Relaxed structures: C2/m CuAl(001) on P4/mmm TiAlN2(001) [rock salt (100)]

3 cells of CuAl(001) on 8 of TiAlN2(001), with [130] along [110]; the film is strained by −2.0% and −4.0% in the plane and +2.6% along its normal. The learned potential PET-MAD placed the film on the substrate, for up to three pairs of terminations. DFT then relaxed up to 6 Å on each side of the interface, with the rest of the substrate held and the rest of the film rigid, and the same atoms of each slab alone.

The interface (69 Al, 45 Cu, 48 N and 24 Ti atoms), relaxed in r2SCAN+rVV10:
186
Lattice="5.8468 5.8468 0 -5.8468 5.8468 0 0 0 43.2" pbc="T T F"
N 1.457 1.462 7.412
N -1.466 4.386 7.412
N 1.457 4.386 7.412
N 4.38 4.386 7.412
N -1.466 7.309 7.412
N 1.457 7.309 7.412
N 4.38 7.309 7.412
N 1.457 10.232 7.412
Al 0 0.003 7.498
Al -2.924 2.926 7.498
Al 0 2.926 7.498
Al 2.923 2.926 7.498
Al -2.924 5.849 7.498
Al 0 5.849 7.498
Al 2.923 5.849 7.498
Al 0 8.773 7.498
N -0.001 0 9.576
Ti -1.462 1.462 9.57
Ti 1.461 1.462 9.57
N -2.924 2.923 9.576
N -0.001 2.923 9.576
N 2.923 2.923 9.576
Ti -4.385 4.385 9.57
Ti -1.462 4.385 9.57
Ti 1.461 4.385 9.57
Ti 4.385 4.385 9.57
N -2.924 5.846 9.576
N -0.001 5.846 9.576
N 2.923 5.846 9.576
Ti -1.462 7.308 9.57
Ti 1.461 7.308 9.57
N -0.001 8.77 9.576
Al 0 0 11.655
N -1.462 1.462 11.655
N 1.462 1.462 11.655
Al -2.923 2.923 11.655
Al 0 2.923 11.655
Al 2.923 2.923 11.655
N -4.385 4.385 11.655
N -1.462 4.385 11.655
N 1.462 4.385 11.655
N 4.385 4.385 11.655
Al -2.923 5.847 11.655
Al 0 5.847 11.655
Al 2.923 5.847 11.655
N -1.462 7.308 11.655
N 1.462 7.308 11.655
Al 0 8.77 11.655
N -0.001 0.002 13.743
N -2.924 2.923 13.732
N 0 2.922 13.735
N 2.922 2.923 13.733
N -2.924 5.846 13.74
N 0.001 5.845 13.744
N 2.919 5.847 13.736
N -0.002 8.771 13.746
Ti -1.464 1.465 13.764
Ti 1.461 1.467 13.772
Ti -4.382 4.386 13.765
Ti -1.46 4.381 13.765
Ti 1.46 4.381 13.775
Ti 4.376 4.388 13.766
Ti -1.466 7.306 13.767
Ti 1.466 7.307 13.768
N -4.372 4.385 15.847
N 4.364 4.394 15.839
N -1.466 7.305 15.847
Al -0.017 0.029 15.875
Al -2.901 2.915 15.913
Al -0.016 2.914 15.921
Al 2.908 2.932 15.9
N -1.46 4.376 15.853
N 1.464 4.37 15.873
Al -2.921 5.835 15.883
Al 0.004 5.823 15.889
Al 2.916 5.86 15.906
N -4.371 7.315 15.868
N 1.462 7.317 15.856
N 4.373 7.311 15.853
Al 0.003 8.775 15.865
N 0.003 0.017 17.811
N 0.012 5.836 17.844
N -0.012 8.787 17.803
N -0.003 2.893 17.875
N -2.924 5.844 17.872
N 2.876 5.86 17.875
N -2.923 8.767 17.899
N 2.925 8.76 17.87
Ti 1.442 1.462 18.039
Ti -4.414 4.435 18.007
Ti 4.37 4.418 17.983
Ti -1.473 7.284 18.001
Ti 1.452 7.281 17.994
Ti -1.436 4.38 18.08
Ti 1.418 4.37 18.111
Ti 4.393 7.264 18.186
Cu 0.027 8.812 19.773
Cu -2.752 8.803 19.939
Cu 2.776 8.848 19.861
Cu -2.922 5.64 19.985
Cu 4.402 5.273 20.351
Cu -0.994 4.126 20.621
Al -0.801 6.583 20.664
Al -5.037 5.378 21.156
Al -1.278 1.688 21.259
Al 1.129 3.362 21.299
Al 1.404 7.667 21.509
Al -1.215 9.238 21.774
Al -3.051 7.176 21.965
Al -2.912 4.059 22.123
Al 2.802 5.462 22.177
Cu 0.487 5.467 22.532
Cu 0.703 1.555 23.073
Cu -0.815 3.458 23.105
Cu 5.028 5.471 23.095
Cu -0.815 7.406 23.186
Cu 0.793 9.387 23.189
Al 1.419 3.601 24.272
Al -1.416 5.443 24.443
Al -4.382 5.492 24.431
Al 1.454 7.345 24.37
Al -1.495 1.555 24.465
Cu -2.946 7.419 24.536
Cu -2.924 3.521 24.584
Cu 2.932 5.46 24.644
Al -1.488 9.368 24.564
Cu 0.798 1.575 25.799
Cu 0.798 5.473 25.799
Cu 0.798 9.371 25.799
Cu -0.804 3.512 25.881
Cu 5.043 5.461 25.881
Cu -0.804 7.41 25.881
Al -2.857 3.531 27.13
Al 2.99 5.48 27.13
Al -2.857 7.429 27.13
Al 1.033 3.52 27.37
Al -4.814 5.469 27.37
Al 1.033 7.418 27.37
Al -0.921 1.558 27.607
Al -0.921 5.456 27.607
Al -0.921 9.354 27.607
Cu 1.272 1.565 28.937
Cu 2.873 3.526 28.856
Cu -2.973 5.474 28.856
Cu 1.273 5.463 28.937
Cu 2.873 7.423 28.856
Cu 1.273 9.361 28.937
Cu -0.876 1.569 30.247
Al -2.315 3.518 30.23
Cu -0.876 5.467 30.247
Al 3.531 5.467 30.23
Al -2.315 7.416 30.23
Cu -0.876 9.364 30.247
Al 0.56 3.52 30.264
Al -5.287 5.469 30.264
Al 0.56 7.418 30.264
Cu 1.23 1.57 31.605
Cu 2.82 3.518 31.554
Cu -3.027 5.467 31.554
Cu 1.231 5.468 31.605
Cu 2.819 7.416 31.554
Cu 1.231 9.366 31.605
Al -0.831 1.569 32.838
Al -0.831 5.466 32.838
Al -0.831 9.364 32.838
Al -2.778 3.518 33.097
Al 3.069 5.466 33.097
Al -2.778 7.415 33.097
Al 1.111 3.518 33.351
Al -4.736 5.467 33.351
Al 1.111 7.416 33.351
Cu -0.958 3.517 34.623
Cu 4.889 5.466 34.623
Cu -0.958 7.415 34.623
Cu 3.339 3.518 34.69
Cu -2.507 5.467 34.69
Cu 3.339 7.416 34.69
Al -0.226 1.57 35.832
Al -0.226 5.467 35.832
Al -0.226 9.365 35.832
Al -3.233 3.519 35.929
Cu 1.184 3.52 35.901
Cu -4.663 5.469 35.901
Al 2.614 5.468 35.929
Al -3.233 7.417 35.929
Cu 1.184 7.418 35.901

The strained slab of C2/m CuAl(001) alone (45 Al and 45 Cu atoms), relaxed in r2SCAN+rVV10:
90
Lattice="5.8468 5.8468 0 -5.8468 5.8468 0 0 0 28.8" pbc="T T F"
Cu -1.222 3.516 6.439
Cu 4.624 5.465 6.439
Cu -1.223 7.414 6.439
Cu 3.022 3.516 6.527
Cu -2.825 5.465 6.527
Cu 3.022 7.414 6.527
Al 0.953 3.516 7.717
Al -4.894 5.465 7.717
Al 0.953 7.414 7.717
Al -0.888 1.567 7.828
Al -0.888 5.465 7.828
Al -0.888 9.363 7.828
Al -2.988 3.516 8.143
Al 2.859 5.465 8.143
Al -2.988 7.414 8.143
Cu 0.824 1.568 9.482
Cu -0.819 3.515 9.498
Cu 0.824 5.466 9.482
Cu 5.028 5.464 9.498
Cu -0.819 7.413 9.498
Cu 0.824 9.363 9.482
Al -1.473 1.565 10.831
Al 1.467 3.518 10.794
Al -4.379 5.467 10.794
Al -1.473 5.463 10.831
Al 1.467 7.416 10.794
Al -1.473 9.361 10.831
Cu -2.924 3.516 10.855
Cu 2.922 5.465 10.855
Cu -2.924 7.414 10.855
Cu 0.774 1.573 12.142
Cu 0.774 5.471 12.142
Cu 0.774 9.369 12.142
Cu -0.828 3.51 12.224
Cu 5.019 5.458 12.224
Cu -0.828 7.407 12.224
Al -2.881 3.529 13.473
Al 2.966 5.478 13.473
Al -2.881 7.427 13.473
Al 1.009 3.518 13.713
Al -4.838 5.466 13.713
Al 1.009 7.415 13.713
Al -0.945 1.556 13.95
Al -0.945 5.454 13.95
Al -0.945 9.352 13.95
Cu 2.849 3.523 15.2
Cu -2.998 5.472 15.2
Cu 2.849 7.421 15.2
Cu 1.248 1.563 15.28
Cu 1.248 5.46 15.28
Cu 1.248 9.358 15.28
Cu -0.901 1.567 16.591
Al -2.34 3.516 16.573
Al 0.535 3.518 16.608
Al -5.311 5.466 16.608
Cu -0.901 5.464 16.591
Al 3.507 5.465 16.573
Al -2.34 7.414 16.573
Al 0.536 7.415 16.608
Cu -0.901 9.362 16.591
Cu 1.206 1.568 17.948
Cu 2.795 3.516 17.897
Cu -3.051 5.465 17.897
Cu 1.206 5.466 17.948
Cu 2.795 7.414 17.897
Cu 1.206 9.364 17.948
Al -0.855 1.566 19.181
Al -0.855 5.464 19.181
Al -0.855 9.362 19.181
Al -2.802 3.515 19.44
Al 3.045 5.464 19.44
Al -2.802 7.413 19.44
Al 1.087 3.516 19.694
Al -4.76 5.465 19.694
Al 1.087 7.413 19.694
Cu -0.982 3.515 20.966
Cu 3.315 3.516 21.033
Cu -2.532 5.465 21.033
Cu 4.865 5.464 20.966
Cu -0.982 7.413 20.966
Cu 3.315 7.414 21.033
Al -0.251 1.567 22.175
Cu 1.16 3.518 22.245
Cu -4.687 5.467 22.245
Al -0.251 5.465 22.175
Cu 1.16 7.416 22.245
Al -0.251 9.363 22.175
Al -3.257 3.517 22.272
Al 2.59 5.466 22.272
Al -3.257 7.415 22.272

The interface (69 Al, 45 Cu, 48 N and 24 Ti atoms), relaxed in r2SCAN+rVV10:
186
Lattice="5.8468 5.8468 0 -5.8468 5.8468 0 0 0 43.2" pbc="T T F"
N 1.457 1.462 7.379
N -1.466 4.386 7.379
N 1.457 4.386 7.379
N 4.38 4.386 7.379
N -1.466 7.309 7.379
N 1.457 7.309 7.379
N 4.38 7.309 7.379
N 1.457 10.232 7.379
Al 0 0.003 7.466
Al -2.924 2.926 7.466
Al 0 2.926 7.466
Al 2.923 2.926 7.466
Al -2.924 5.849 7.466
Al 0 5.849 7.466
Al 2.923 5.849 7.466
Al 0 8.773 7.466
N -0.001 0 9.544
Ti -1.462 1.462 9.538
Ti 1.461 1.462 9.538
N -2.924 2.923 9.544
N -0.001 2.923 9.544
N 2.923 2.923 9.544
Ti -4.385 4.385 9.538
Ti -1.462 4.385 9.538
Ti 1.461 4.385 9.538
Ti 4.385 4.385 9.538
N -2.924 5.846 9.544
N -0.001 5.846 9.544
N 2.923 5.846 9.544
Ti -1.462 7.308 9.538
Ti 1.461 7.308 9.538
N -0.001 8.77 9.544
Al 0 0 11.622
N -1.462 1.462 11.622
N 1.462 1.462 11.622
Al -2.923 2.923 11.622
Al 0 2.923 11.622
Al 2.923 2.923 11.622
N -4.385 4.385 11.622
N -1.462 4.385 11.622
N 1.462 4.385 11.622
N 4.385 4.385 11.622
Al -2.923 5.847 11.622
Al 0 5.847 11.622
Al 2.923 5.847 11.622
N -1.462 7.308 11.622
N 1.462 7.308 11.622
Al 0 8.77 11.622
Ti 1.462 1.461 13.719
N 0.001 2.925 13.709
N 2.921 2.924 13.708
Ti -1.463 4.386 13.743
Ti 1.461 4.396 13.745
Ti 4.384 4.383 13.743
N -5.846 5.845 13.709
N -2.926 5.845 13.708
N 0 5.849 13.706
N 2.921 5.849 13.706
Ti -1.454 7.308 13.737
Ti 4.376 7.308 13.738
N 0 8.767 13.705
N 2.921 8.768 13.706
Ti 1.461 10.22 13.745
Ti 1.46 7.308 13.756
N -1.465 4.386 15.804
N 1.46 4.417 15.835
N 4.382 4.383 15.804
N -4.384 7.307 15.793
N -1.452 7.308 15.811
N 4.37 7.308 15.807
N 1.46 10.198 15.835
Al 0.021 0.021 15.851
Al 0.022 2.9 15.851
Al -2.946 5.87 15.858
Al -0.006 5.853 15.882
Al 2.922 5.852 15.877
N 1.455 7.308 15.872
Al -2.946 8.746 15.858
Al -0.006 8.763 15.883
Al 2.923 8.763 15.878
N 0.033 2.921 17.772
N 2.888 2.922 17.788
N -5.814 5.846 17.773
N -2.959 5.846 17.788
Ti -1.465 4.377 17.913
Ti 4.381 4.391 17.916
N -0.008 5.844 17.91
N 2.922 5.847 17.898
N -0.008 8.771 17.912
N 2.923 8.768 17.902
Ti -1.459 1.459 18.017
Ti -4.384 4.397 18.003
Ti 1.463 4.371 18.003
Ti -1.48 7.307 18.034
Ti 1.461 7.307 18.046
Ti 1.458 1.461 18.155
Cu -0.513 5.445 20.006
Cu -0.514 9.156 20.008
Cu -2.239 3.325 20.073
Cu 3.621 5.414 20.09
Cu -0.7 1.449 20.324
Cu -2.061 7.299 20.391
Al 0.052 3.448 21.286
Al 3.005 3.439 21.327
Al -2.838 5.305 21.318
Cu -4.321 7.297 21.328
Al 0.059 11.146 21.294
Cu 1.531 5.324 21.436
Al 0.159 7.298 21.449
Cu 1.532 9.269 21.439
Al 2.944 7.297 21.483
Cu -0.616 5.356 22.733
Cu -0.617 9.237 22.734
Cu -0.558 1.449 22.787
Cu -2.217 3.402 22.806
Cu 3.629 5.344 22.808
Cu -2.259 7.295 22.846
Al 1.568 5.365 24.034
Al 1.569 9.231 24.034
Al -4.276 7.297 24.065
Al -0.365 3.41 24.278
Al -0.401 7.295 24.311
Al -0.366 11.181 24.28
Al -2.353 5.342 24.538
Al 3.508 7.296 24.544
Al -2.353 9.249 24.539
Cu 1.447 3.405 25.797
Cu -4.399 5.354 25.797
Cu 1.447 7.303 25.797
Cu -0.153 1.445 25.878
Cu -0.153 5.342 25.878
Cu -0.153 9.24 25.878
Al -0.866 3.4 27.205
Cu -2.302 5.346 27.188
Al 2.106 5.347 27.171
Al 4.981 5.348 27.205
Al -3.741 7.296 27.171
Al -0.866 7.297 27.205
Cu 3.544 7.295 27.188
Cu -2.302 9.244 27.188
Al 2.106 9.245 27.171
Cu 1.394 3.404 28.497
Cu -4.452 5.353 28.497
Cu 1.394 7.302 28.497
Cu -0.207 1.443 28.579
Cu -0.207 5.34 28.579
Cu -0.207 9.238 28.579
Al -2.26 5.36 29.828
Al 3.587 7.309 29.828
Al -2.26 9.258 29.828
Al 1.63 5.348 30.068
Al -4.217 7.297 30.068
Al 1.629 9.246 30.068
Al -0.325 3.387 30.305
Al -0.325 7.285 30.305
Al -0.325 11.182 30.305
Cu -2.378 3.402 31.55
Cu 1.875 3.399 31.595
Cu -3.972 5.348 31.595
Cu 3.468 5.35 31.55
Cu -2.378 7.299 31.55
Cu 1.875 7.297 31.595
Cu -0.265 3.398 32.879
Al -1.707 5.349 32.938
Cu -0.265 7.296 32.879
Al 4.139 7.298 32.938
Al -1.707 9.247 32.938
Cu -0.265 11.194 32.879
Al 1.173 1.451 32.96
Al 1.173 5.348 32.96
Al 1.173 9.246 32.96
Cu -2.409 3.399 34.256
Cu 1.862 3.399 34.296
Cu -3.985 5.348 34.296
Cu 3.438 5.348 34.256
Cu -2.409 7.297 34.256
Cu 1.862 7.297 34.296
Al -0.281 3.397 35.47
Al -0.281 7.295 35.47
Al -0.281 11.193 35.47
Al -2.151 5.348 35.97
Al 1.62 5.347 35.972
Al -4.227 7.296 35.972
Al 3.695 7.297 35.97
Al -2.151 9.245 35.97
Al 1.62 9.245 35.972

The strained slab of C2/m CuAl(001) alone (45 Al and 45 Cu atoms), relaxed in r2SCAN+rVV10:
90
Lattice="5.8468 5.8468 0 -5.8468 5.8468 0 0 0 28.8" pbc="T T F"
Cu -0.703 1.447 6.478
Cu -2.127 3.396 6.498
Cu -0.703 5.345 6.478
Cu 3.72 5.345 6.498
Cu -2.127 7.294 6.498
Cu -0.703 9.242 6.478
Al 0.105 3.396 7.648
Al 0.105 7.293 7.648
Al 0.105 11.191 7.648
Al 2.937 3.396 7.676
Al -2.91 5.345 7.676
Al 2.937 7.294 7.676
Cu 1.512 5.345 7.824
Cu -4.335 7.293 7.824
Cu 1.512 9.242 7.824
Cu -0.615 1.446 9.096
Cu -0.615 5.344 9.096
Cu -0.615 9.242 9.096
Cu -2.228 3.396 9.15
Cu 3.619 5.345 9.15
Cu -2.228 7.293 9.15
Al 1.576 5.346 10.383
Al -4.271 7.295 10.383
Al 1.576 9.244 10.383
Al -0.365 3.394 10.598
Al -0.365 7.292 10.598
Al -0.365 11.19 10.598
Al -2.347 5.345 10.86
Al 3.5 7.294 10.86
Al -2.347 9.243 10.86
Cu 1.452 3.402 12.112
Cu -4.395 5.351 12.112
Cu 1.452 7.3 12.112
Cu -0.149 1.442 12.193
Cu -0.149 5.34 12.193
Cu -0.149 9.238 12.193
Al -0.862 3.397 13.52
Cu -2.298 5.344 13.503
Al 2.11 5.344 13.486
Al 4.985 5.346 13.52
Al -3.736 7.293 13.486
Al -0.861 7.295 13.52
Cu 3.549 7.293 13.503
Cu -2.298 9.241 13.503
Al 2.11 9.242 13.486
Cu 1.399 3.401 14.812
Cu -4.448 5.35 14.812
Cu 1.399 7.299 14.812
Cu -0.202 1.44 14.894
Cu -0.202 5.338 14.894
Cu -0.202 9.235 14.894
Al -2.255 5.357 16.143
Al 3.592 7.306 16.143
Al -2.255 9.255 16.143
Al 1.634 5.346 16.383
Al -4.213 7.295 16.383
Al 1.634 9.243 16.383
Al -0.32 3.384 16.62
Al -0.32 7.282 16.62
Al -0.32 11.18 16.62
Cu -2.374 3.399 17.865
Cu 1.879 3.396 17.91
Cu -3.967 5.345 17.91
Cu 3.473 5.348 17.865
Cu -2.374 7.297 17.865
Cu 1.879 7.294 17.91
Cu -0.26 3.396 19.194
Cu -0.26 7.293 19.194
Cu -0.26 11.191 19.194
Al 1.178 1.448 19.275
Al -1.703 5.346 19.253
Al 1.178 5.346 19.275
Al 4.144 7.295 19.253
Al -1.703 9.244 19.253
Al 1.178 9.243 19.275
Cu -2.404 3.396 20.571
Cu 1.866 3.397 20.611
Cu -3.98 5.346 20.611
Cu 3.443 5.345 20.571
Cu -2.404 7.294 20.571
Cu 1.866 7.294 20.611
Al -0.276 3.394 21.785
Al -0.276 7.292 21.785
Al -0.276 11.19 21.785
Al -2.147 5.345 22.285
Al 1.624 5.345 22.287
Al -4.222 7.293 22.287
Al 3.7 7.294 22.285
Al -2.147 9.243 22.285
Al 1.624 9.242 22.287

The interface (69 Al, 45 Cu, 48 N and 24 Ti atoms), relaxed in r2SCAN+rVV10:
186
Lattice="5.8468 5.8468 0 -5.8468 5.8468 0 0 0 43.2" pbc="T T F"
N 1.457 1.462 7.286
N -1.466 4.386 7.286
N 1.457 4.386 7.286
N 4.38 4.386 7.286
N -1.466 7.309 7.286
N 1.457 7.309 7.286
N 4.38 7.309 7.286
N 1.457 10.232 7.286
Al 0 0.003 7.373
Al -2.924 2.926 7.373
Al 0 2.926 7.373
Al 2.923 2.926 7.373
Al -2.924 5.849 7.373
Al 0 5.849 7.373
Al 2.923 5.849 7.373
Al 0 8.773 7.373
Ti -1.462 1.462 9.444
Ti 1.461 1.462 9.444
Ti -4.385 4.385 9.444
Ti -1.462 4.385 9.444
Ti 1.461 4.385 9.444
Ti 4.385 4.385 9.444
Ti -1.462 7.308 9.444
Ti 1.461 7.308 9.444
N -0.001 0 9.451
N -2.924 2.923 9.451
N -0.001 2.923 9.451
N 2.923 2.923 9.451
N -2.924 5.846 9.451
N -0.001 5.846 9.451
N 2.923 5.846 9.451
N -0.001 8.77 9.451
Al 0 0 11.529
N -1.462 1.462 11.529
N 1.462 1.462 11.529
Al -2.923 2.923 11.529
Al 0 2.923 11.529
Al 2.923 2.923 11.529
N -4.385 4.385 11.529
N -1.462 4.385 11.529
N 1.462 4.385 11.529
N 4.385 4.385 11.529
Al -2.923 5.847 11.529
Al 0 5.847 11.529
Al 2.923 5.847 11.529
N -1.462 7.308 11.529
N 1.462 7.308 11.529
Al 0 8.77 11.529
N 0 0 13.623
N 0 2.923 13.623
Ti 1.464 4.398 13.648
N -2.921 5.847 13.621
N 0.003 5.848 13.611
N 2.924 5.849 13.609
Ti -4.384 7.308 13.624
Ti -1.446 7.308 13.645
Ti 4.372 7.308 13.644
N -2.921 8.77 13.621
N 0.003 8.768 13.611
N 2.924 8.768 13.609
Ti 1.464 10.219 13.648
Ti -1.461 4.386 13.652
Ti 1.464 7.308 13.653
Ti -1.461 10.231 13.652
Al 0.013 0.025 15.741
Al 0.013 2.898 15.741
N -1.46 4.385 15.723
N 1.468 4.428 15.719
Al -2.932 5.871 15.745
N -4.38 7.308 15.685
N -1.419 7.308 15.74
N 4.343 7.308 15.743
Al -2.932 8.746 15.745
N -1.46 10.232 15.723
N 1.468 10.188 15.719
Al 0.018 5.864 15.809
Al 2.913 5.865 15.808
N 1.469 7.309 15.783
Al 0.018 8.752 15.809
Al 2.913 8.751 15.808
N -0.007 2.922 17.651
N -2.908 5.847 17.666
N 5.84 5.847 17.651
N -2.908 8.77 17.666
Ti -1.462 4.384 17.808
Ti 4.384 4.386 17.808
N -2.912 2.939 17.892
Ti 1.465 4.296 17.89
Ti -4.382 4.473 17.89
N -0.003 5.832 17.863
N 2.935 5.83 17.891
N -0.003 8.784 17.863
Ti -1.391 1.461 17.969
Ti -1.519 7.308 17.96
Ti -4.383 7.308 18.052
Ti 1.46 7.308 18.061
Al -2.916 3.288 20.042
Al -0.003 5.467 19.997
Al 2.931 5.48 20.042
Al -0.003 9.148 19.996
Al 0.077 1.461 20.361
Cu 1.47 3.52 20.361
Cu -4.377 5.248 20.362
Al -2.997 7.308 20.394
Cu 1.448 7.308 20.612
Cu -0.691 3.463 21.437
Cu 5.156 5.306 21.437
Cu -0.748 7.308 21.415
Cu -2.249 5.301 21.538
Cu 3.634 7.308 21.532
Cu -2.249 9.314 21.538
Al 1.542 3.371 22.84
Al -4.304 5.397 22.84
Al -0.338 5.382 22.997
Al 1.649 7.308 23.001
Al -0.338 9.234 22.997
Al -0.46 1.461 23.122
Al -2.326 3.475 23.342
Al 3.521 5.293 23.342
Al -2.321 7.308 23.342
Cu 1.453 1.461 24.558
Cu 1.445 5.351 24.586
Cu 1.445 9.264 24.586
Cu -0.166 3.413 24.678
Cu -0.184 7.308 24.676
Cu -0.166 11.203 24.678
Al -0.879 1.462 26.002
Cu -2.315 3.408 25.985
Al 2.093 3.409 25.967
Al -3.754 5.358 25.967
Al -0.879 5.359 26.002
Cu 3.532 5.357 25.985
Cu -2.315 7.306 25.985
Al 2.093 7.307 25.967
Al -0.879 9.257 26.002
Cu 1.381 1.466 27.293
Cu 1.381 5.364 27.293
Cu 1.381 9.262 27.293
Cu -0.22 3.402 27.375
Cu -0.22 7.3 27.375
Cu -0.22 11.198 27.375
Al -2.273 3.422 28.624
Al 3.574 5.371 28.624
Al -2.273 7.319 28.624
Al 1.617 3.41 28.864
Al -4.23 5.359 28.864
Al 1.617 7.308 28.864
Al -0.338 1.449 29.101
Al -0.337 5.347 29.101
Al -0.337 9.245 29.101
Cu -2.39 5.365 30.351
Cu 1.856 5.353 30.431
Cu -3.991 7.302 30.431
Cu 3.457 7.314 30.351
Cu -2.39 9.263 30.351
Cu 1.856 9.251 30.431
Cu -0.292 1.46 31.714
Al -1.719 3.412 31.711
Cu -0.292 5.358 31.714
Al 4.128 5.361 31.711
Al -1.719 7.31 31.711
Cu -0.292 9.256 31.714
Al 1.139 3.409 31.754
Al -4.708 5.358 31.754
Al 1.139 7.307 31.754
Cu -2.419 5.359 33.029
Cu 3.428 7.307 33.029
Cu -2.419 9.256 33.029
Cu 1.823 5.359 33.053
Cu -4.024 7.308 33.053
Cu 1.823 9.257 33.053
Al -0.223 1.461 34.365
Al -0.223 5.359 34.365
Al -0.223 9.256 34.365
Al -2.309 3.41 34.678
Al 3.538 5.359 34.678
Al -2.309 7.308 34.678
Al 1.676 3.409 34.801
Al -4.17 5.358 34.801
Al 1.676 7.307 34.801
Cu -0.373 3.41 35.978
Cu -0.373 7.308 35.978
Cu -0.373 11.206 35.978
Cu -1.998 5.357 36.051
Cu 3.848 7.306 36.051
Cu -1.999 9.255 36.051

The strained slab of C2/m CuAl(001) alone (45 Al and 45 Cu atoms), relaxed in r2SCAN+rVV10:
90
Lattice="5.8468 5.8468 0 -5.8468 5.8468 0 0 0 28.8" pbc="T T F"
Al 0.097 1.462 6.491
Cu 1.522 3.411 6.516
Cu -4.325 5.36 6.516
Al 0.097 5.36 6.491
Cu 1.522 7.309 6.516
Al 0.097 9.257 6.491
Al -2.917 3.411 6.605
Al 2.929 5.36 6.605
Al -2.917 7.309 6.605
Cu -0.618 3.411 7.699
Cu 5.229 5.359 7.699
Cu -0.618 7.308 7.7
Cu -2.187 5.36 7.784
Cu 3.66 7.309 7.784
Cu -2.187 9.257 7.784
Al 1.596 3.41 9.05
Al -4.251 5.359 9.049
Al 1.596 7.309 9.049
Al -0.353 1.462 9.309
Al -0.353 5.36 9.309
Al -0.353 9.258 9.309
Al -2.302 3.411 9.58
Al 3.545 5.36 9.58
Al -2.302 7.308 9.58
Cu 1.487 5.359 10.822
Cu -4.36 7.308 10.822
Cu 1.487 9.257 10.822
Cu -0.123 3.411 10.885
Cu -0.123 7.309 10.885
Cu -0.123 11.207 10.885
Al -0.835 1.462 12.227
Cu -2.271 3.409 12.21
Al 2.137 3.41 12.192
Al -3.709 5.359 12.192
Al -0.835 5.36 12.227
Cu 3.576 5.358 12.21
Cu -2.271 7.307 12.21
Al 2.137 7.308 12.192
Al -0.834 9.258 12.227
Cu 1.426 1.467 13.519
Cu 1.426 5.364 13.519
Cu 1.426 9.262 13.519
Cu -0.175 3.403 13.6
Cu -0.175 7.301 13.6
Cu -0.175 11.199 13.6
Al -2.228 3.422 14.849
Al 3.619 5.371 14.849
Al -2.228 7.32 14.849
Al 1.661 3.411 15.089
Al -4.185 5.36 15.089
Al 1.661 7.309 15.089
Al -0.293 1.45 15.327
Al -0.293 5.347 15.327
Al -0.293 9.245 15.327
Cu -2.345 5.366 16.576
Cu 3.502 7.315 16.576
Cu -2.345 9.264 16.576
Cu 1.901 5.354 16.656
Cu -3.946 7.303 16.656
Cu 1.901 9.252 16.656
Cu -0.247 1.461 17.939
Al -1.674 3.412 17.936
Cu -0.247 5.359 17.939
Al 4.172 5.361 17.936
Al -1.674 7.31 17.936
Cu -0.247 9.257 17.939
Al 1.183 3.409 17.98
Al -4.663 5.358 17.98
Al 1.184 7.307 17.98
Cu -2.374 5.359 19.254
Cu 1.867 5.36 19.278
Cu -3.98 7.309 19.278
Cu 3.472 7.308 19.254
Cu -2.374 9.257 19.254
Cu 1.867 9.258 19.278
Al -0.178 1.462 20.591
Al -0.178 5.359 20.591
Al -0.178 9.257 20.591
Al -2.264 3.411 20.903
Al 3.583 5.359 20.903
Al -2.264 7.309 20.903
Al 1.721 3.41 21.027
Al -4.126 5.359 21.027
Al 1.721 7.308 21.027
Cu -0.328 3.411 22.203
Cu -0.328 7.308 22.203
Cu -0.328 11.206 22.203
Cu -1.954 5.358 22.277
Cu 3.893 7.307 22.277
Cu -1.954 9.256 22.277
